Relaxed surfaces of MgIrO4 (P2/c)

Miller indices refer to the conventional cell with roughly a = 4.5 Å, b = 5.6 Å, c = 5.0 Å, beta = 91.0°. A slab's termination, or an adsorbate's site, needn't be the most stable one. Unless it was free, the lattice is the bulk crystal's, which may come from another functional.

A (100) slab (16 Ir, 16 Mg and 64 O atoms), relaxed in r2SCAN:
96
Lattice="5.0808 0 0 0 11.2799 0 0 0 32.4211" pbc="T T F"
O 0.545 1.984 8.162
O 3.218 3.511 8.232
O 0.677 7.768 8.233
O 3.086 9.295 8.162
O 0.392 5.066 8.332
O 2.933 6.214 8.332
O 2.834 0.609 8.417
O 0.293 10.671 8.417
Mg 1.379 3.486 8.988
Mg 3.919 7.794 8.99
Ir 3.866 4.763 9.343
Ir 1.325 6.516 9.343
Ir 1.203 0.791 9.353
Ir 3.744 10.489 9.353
O 2.157 4.907 10.33
O 4.698 6.373 10.33
O 4.672 0.597 10.439
O 2.132 10.683 10.439
O 1.954 2.193 10.483
O 4.703 3.55 10.504
O 2.164 7.73 10.503
O 4.494 9.087 10.483
Mg 3.71 1.945 11.594
Mg 1.169 9.334 11.594
Mg 1.211 3.676 11.811
Mg 3.751 7.604 11.812
O 0.365 2.107 12.795
O 2.98 3.511 12.781
O 0.44 7.768 12.781
O 2.906 9.173 12.796
O 2.749 0.622 12.945
O 0.221 5.043 12.949
O 2.761 6.237 12.949
O 0.208 10.657 12.945
Ir 1.107 0.87 13.941
Ir 3.647 10.409 13.941
Ir 3.667 4.761 13.955
Ir 1.127 6.518 13.955
O 2.022 5.02 14.945
O 4.563 6.259 14.945
O 4.552 0.604 14.953
O 2.011 10.676 14.953
O 1.819 2.121 15.103
O 4.387 3.524 15.111
O 1.847 7.755 15.111
O 4.359 9.158 15.103
Mg 3.569 1.933 16.192
Mg 1.047 3.707 16.229
Mg 3.587 7.572 16.229
Mg 1.029 9.347 16.192
O 0.229 2.116 17.31
O 2.797 3.519 17.318
O 0.257 7.761 17.318
O 2.77 9.165 17.31
O 2.594 0.619 17.476
O 0.065 5.036 17.468
O 2.605 6.244 17.468
O 0.054 10.66 17.476
Ir 0.949 0.879 18.466
Ir 3.509 4.77 18.48
Ir 0.969 6.51 18.48
Ir 3.489 10.401 18.466
O 4.396 0.597 19.473
O 1.868 5.017 19.476
O 4.408 6.263 19.476
O 1.855 10.683 19.473
O 1.636 2.129 19.64
O 4.251 3.533 19.626
O 1.71 7.747 19.626
O 4.176 9.151 19.64
Mg 3.406 1.964 20.61
Mg 0.865 9.316 20.609
Mg 0.907 3.695 20.827
Mg 3.447 7.585 20.827
O 4.994 2.09 21.918
O 2.663 3.447 21.938
O 0.122 7.832 21.938
O 2.453 9.19 21.918
O 5.025 5.043 21.982
O 2.484 6.237 21.982
O 2.459 0.733 22.091
O 4.999 10.547 22.091
Ir 0.751 0.877 23.078
Ir 3.413 4.849 23.068
Ir 0.873 6.431 23.068
Ir 3.291 10.403 23.078
Mg 3.237 2.154 23.433
Mg 0.697 9.126 23.431
O 1.783 5.031 24.005
O 4.323 6.249 24.004
O 4.224 0.574 24.089
O 1.684 10.706 24.089
O 1.398 2.129 24.189
O 3.939 9.152 24.188
O 4.071 3.656 24.259
O 1.53 7.625 24.259

A (001) slab (12 Ir, 12 Mg and 48 O atoms), relaxed in r2SCAN:
72
Lattice="5.6399 0 0 0 9.0558 0 0 0 28.883" pbc="T T F"
O 2.429 3.621 7.244
O 2.43 8.149 7.244
O 5.35 3.483 7.336
O 5.35 8.011 7.336
Ir 1.064 4.375 8.105
Ir 1.064 8.903 8.105
Mg 3.805 2.428 8.202
Mg 3.805 6.956 8.202
O 2.052 1.255 8.781
O 2.052 5.783 8.781
O 5.029 1 8.973
O 5.029 5.527 8.973
O 0.63 3.563 9.792
O 0.63 8.091 9.792
O 3.507 3.405 9.911
O 3.508 7.933 9.911
Ir 4.764 0.045 10.617
Mg 1.943 2.253 10.649
Ir 4.764 4.573 10.617
Mg 1.943 6.781 10.649
O 3.517 1.165 11.387
O 3.517 5.693 11.387
O 0.599 1.018 11.566
O 0.599 5.546 11.566
O 5.027 3.526 12.243
O 5.027 8.054 12.243
O 2.116 3.346 12.422
O 2.116 7.874 12.422
Mg 3.715 2.219 13.173
Ir 0.874 4.482 13.171
Mg 3.715 6.747 13.173
Ir 0.873 9.01 13.17
O 2.118 1.089 13.925
O 2.118 5.617 13.925
O 5.032 0.93 14.109
O 5.032 5.458 14.109
O 0.608 3.424 14.774
O 0.608 7.952 14.774
O 3.522 3.265 14.958
O 3.522 7.793 14.958
Mg 1.925 2.135 15.71
Ir 4.766 4.4 15.713
Mg 1.925 6.663 15.71
Ir 4.766 8.928 15.713
O 3.524 1.008 16.461
O 3.524 5.536 16.461
O 0.612 0.828 16.64
O 0.612 5.356 16.64
O 5.041 3.336 17.317
O 5.041 7.864 17.317
O 2.123 3.189 17.496
O 2.123 7.717 17.496
Mg 3.697 2.101 18.235
Mg 3.697 6.629 18.235
Ir 0.876 4.309 18.266
Ir 0.876 8.837 18.266
O 2.132 0.949 18.972
O 2.132 5.477 18.972
O 5.01 0.792 19.091
O 5.01 5.319 19.091
O 0.611 3.355 19.91
O 0.611 7.883 19.91
O 3.588 3.099 20.102
O 3.588 7.627 20.102
Mg 1.835 1.926 20.681
Mg 1.835 6.454 20.681
Ir 4.576 4.508 20.779
Ir 4.576 9.035 20.778
O 0.29 0.871 21.547
O 0.29 5.399 21.547
O 3.21 0.733 21.639
O 3.21 5.261 21.639

A (122) slab (12 Ir, 12 Mg and 48 O atoms), relaxed in r2SCAN:
72
Lattice="7.591 0 0 3.6079 9.8971 0 0 0 25.7302" pbc="T T F"
O 7.423 4.103 7.286
O 4.381 6.291 7.394
O 4.569 3.517 8.044
Ir 3.504 4.951 8.246
O 9.37 5.853 8.202
Mg 5.879 7.354 8.217
O 2.092 3.581 8.736
Ir 8.039 4.669 8.829
O 7.405 8.521 8.785
O 0.741 0.707 9.061
O 6.579 5.858 9.172
Mg 5.446 2.341 9.417
O 4.761 8.015 9.701
O 5.704 0.39 9.791
O 7.088 3.235 9.829
Mg 2.179 1.964 9.884
O 3.76 5.468 9.987
Ir 3.464 9.297 9.962
O 9.676 7.93 10.36
Ir 7.982 8.968 10.46
O 2.988 0.298 10.731
O 3.992 2.706 10.704
O 8.482 4.961 10.828
Mg 5.501 6.316 10.83
Mg 2.446 6.134 11.427
O 7.076 7.532 11.4
O 1.315 2.353 11.615
Ir 7.515 3.57 11.737
O 3.814 9.774 11.67
O 5.784 4.571 11.832
O 6.192 2.205 12.246
O 4.167 6.925 12.269
Ir 4.484 3.248 12.423
O 8.501 9.243 12.398
Mg 2.039 0.695 12.548
O 3.096 4.443 12.589
O 8.997 6.584 13.141
Mg 6.445 0.434 13.182
O 3.591 1.784 13.332
Ir 7.608 7.779 13.307
O 7.925 4.101 13.461
O 5.9 8.822 13.484
O 6.308 6.456 13.898
Ir 4.577 7.456 13.993
O 0.687 1.252 14.06
O 3.186 8.673 14.116
O 5.017 3.494 14.331
Mg 2.056 4.892 14.303
Mg 6.591 4.711 14.9
O 3.61 6.066 14.902
O 5.497 0.832 14.999
O 8.1 8.321 15.027
Ir 4.11 2.059 15.27
O 2.417 3.097 15.37
O 8.333 5.559 15.743
Ir 1.037 1.729 15.769
Mg 9.913 9.063 15.846
O 2.781 0.74 15.939
O 5.004 7.792 15.901
O 7.331 3.012 16.029
Mg 6.646 8.686 16.313
O 5.513 5.169 16.558
O 7.743 0.422 16.669
O 4.687 2.506 16.945
Ir 4.053 6.358 16.901
O 10 7.445 16.994
Mg 6.213 3.673 17.513
O 2.723 5.174 17.528
Ir 8.588 6.076 17.484
O 7.524 7.51 17.686
O 7.711 4.735 18.336
O 4.669 6.924 18.444

A (12-2) slab (12 Ir, 12 Mg and 48 O atoms), relaxed in r2SCAN:
72
Lattice="7.591 0 0 -3.1934 9.72 0 0 0 25.1094" pbc="T T F"
O 1.514 0.149 7.353
O 3.946 7.741 7.504
O 6.382 0.585 7.792
Mg 2.405 6.588 7.893
O 0.9 5.349 7.983
O 3.662 1.219 8.179
Ir -0.057 9.207 8.16
Ir 4.488 9.221 8.418
O -0.584 3.268 8.527
O 1.324 8.112 8.575
Mg 5.449 2.088 8.8
O -1.791 5.586 8.931
O -1.371 8.225 9.048
O 4.042 3.492 9.298
Ir -0.034 4.741 9.438
Mg 2.372 2.3 9.454
O 3.125 6.052 9.605
O 0.737 0.991 9.674
O 3.655 8.772 10.113
Ir 4.564 5.03 10.224
O 1.34 3.811 10.27
O 0.324 6.31 10.394
Mg 2.042 7.511 10.581
O 5.676 1.395 10.673
O -1.36 4.212 10.885
Mg -0.958 7.736 11.122
O 0.717 8.979 11.151
Ir 7.397 0.565 11.316
O 2.983 1.811 11.297
O 5.022 6.542 11.468
O 3.625 4.58 11.899
Ir 4.383 0.836 12.014
O -1.999 9.293 12.013
O 0.247 2.13 12.183
Mg 1.968 3.346 12.268
O 2.401 6.93 12.473
O 2.89 9.715 12.636
Mg -1.075 3.579 12.841
O 0.646 4.795 12.927
Ir 4.102 6.089 13.096
O -0.302 7.352 13.096
O 4.859 2.345 13.21
O 3.462 0.383 13.642
O 5.501 5.114 13.813
Ir 1.087 6.36 13.793
O 4.574 7.666 13.958
Mg -1.343 8.909 13.987
O 2.253 2.713 14.224
O 2.809 5.53 14.437
Mg 3.249 9.134 14.529
O 0.569 0.615 14.715
O -0.446 3.114 14.839
Ir 3.92 1.895 14.885
O 1.636 7.873 14.996
O 0.156 5.934 15.436
O 5.359 0.873 15.505
Ir 0.927 2.184 15.671
Mg -1.479 4.625 15.655
O 4.442 3.433 15.812
O -0.929 8.42 16.061
O 2.684 1.339 16.179
Mg 3.036 4.837 16.309
O 3.967 8.533 16.534
O 1.477 3.657 16.582
Ir 0.803 7.424 16.692
O 4.822 5.706 16.93
Ir -2.243 7.438 16.95
O -0.006 1.576 17.127
Mg 6.079 0.337 17.217
O 2.102 6.34 17.317
O 1.345 8.904 17.605
O -0.621 6.776 17.756

A (012) slab (20 Ir, 20 Mg and 80 O atoms, net moment 2.4 μB), relaxed in r2SCAN:
120
Lattice="9.0558 0 0 -0.1737 12.3701 0 0 0 25.5328" pbc="T T F"
O 8.554 2.222 6.031
O 3.593 1.299 7.14
Ir 0.107 2.841 7.488
O 0.936 4.531 7.529
O 5.384 4.314 7.56
O 3.48 6.387 7.724
O 8.035 6.467 7.728
Ir 4.637 2.56 7.804
Mg 6.787 7.994 8.042
Mg 2.329 7.983 8.059
O 1.015 9.422 8.107
O 5.51 9.459 8.138
O 6.221 1.787 8.253
O 7.981 10.947 8.27
O 1.273 1.861 8.427
O 3.333 10.858 8.354
Mg 2.533 0.156 8.611
O 3.377 3.719 8.636
O 7.994 3.791 8.616
Mg 7.042 0.029 8.833
Ir 4.49 5.403 8.89
Ir -0.031 5.517 8.929
O 5.72 6.777 9.133
O 1.201 6.861 9.193
O 7.879 8.55 9.543
Ir -0.031 10.011 9.498
Ir 4.453 10.001 9.541
O 3.393 8.485 9.594
O 0.95 11.776 9.828
O 5.376 11.765 9.844
O 8.06 1.185 10.045
O 3.447 1.18 10.054
Mg 6.854 2.826 10.124
Mg 2.277 2.884 10.18
O 0.911 4.42 10.335
O 5.457 4.354 10.323
O 3.494 5.837 10.509
O 8.006 5.889 10.525
O 1.077 9.256 10.807
O 5.604 9.281 10.831
Mg 2.2 7.448 10.902
Mg 6.699 7.487 10.865
O 3.427 10.927 11.013
O 7.969 10.957 10.955
Ir 0.093 0.253 11.238
Ir 4.548 0.259 11.258
O 1.219 1.711 11.447
O 5.722 1.695 11.408
O 3.328 3.43 11.818
O 7.845 3.435 11.799
Ir 4.482 4.855 11.943
Ir 8.98 4.874 11.961
O 0.907 6.599 12.219
O 5.454 6.593 12.195
O 3.273 8.334 12.412
O 7.783 8.345 12.407
Mg 2.132 10.099 12.352
Mg 6.683 10.148 12.364
O 0.846 11.66 12.71
O 5.338 11.691 12.732
O 3.509 0.71 12.823
O 8.072 0.679 12.801
O 1.081 4.036 13.121
O 5.627 4.025 13.126
Mg 6.727 2.223 13.169
Mg 2.222 2.271 13.181
O 3.448 5.771 13.314
O 7.956 5.778 13.338
Ir 4.43 7.496 13.572
Ir 8.928 7.516 13.59
O 1.026 8.94 13.715
O 5.565 8.935 13.734
O 3.135 10.659 14.086
O 7.688 10.675 14.125
Ir 4.261 12.117 14.294
Ir 8.862 12.111 14.275
O 0.927 1.443 14.52
O 5.441 1.413 14.578
Mg 2.155 4.922 14.631
O 3.277 3.114 14.725
O 7.807 3.089 14.702
Mg 6.711 4.883 14.667
O 0.86 6.533 15.024
O 5.404 6.482 15.008
O 3.444 7.95 15.198
O 7.953 8.016 15.209
Mg 2.078 9.486 15.353
Mg 6.556 9.544 15.408
O 0.907 11.19 15.479
O 5.35 11.185 15.488
O 3.404 0.595 15.705
O 8.034 0.606 15.689
O 0.962 3.885 15.938
Ir 4.385 2.359 16.035
Ir 8.957 2.369 15.992
O 5.531 3.821 15.99
O 3.153 5.509 16.34
O 7.69 5.593 16.4
Ir 4.385 6.853 16.604
Ir 8.921 6.967 16.642
Mg 6.368 12.341 16.7
O 5.416 8.579 16.916
O 0.977 8.652 16.896
Mg 1.821 12.214 16.922
O 3.081 10.509 17.105
O 1.022 1.512 17.179
O 5.429 1.423 17.262
O 7.189 10.583 17.28
O 3.339 2.948 17.426
O 7.9 2.911 17.395
Mg 2.026 4.387 17.474
Mg 6.623 4.376 17.49
Ir 8.773 9.81 17.729
O 5.375 5.903 17.805
O 0.874 5.983 17.808
O 3.418 7.84 18.004
O 8.026 8.056 17.973
Ir 4.247 9.529 18.045
O 0.761 11.071 18.393
O 4.856 10.148 19.501
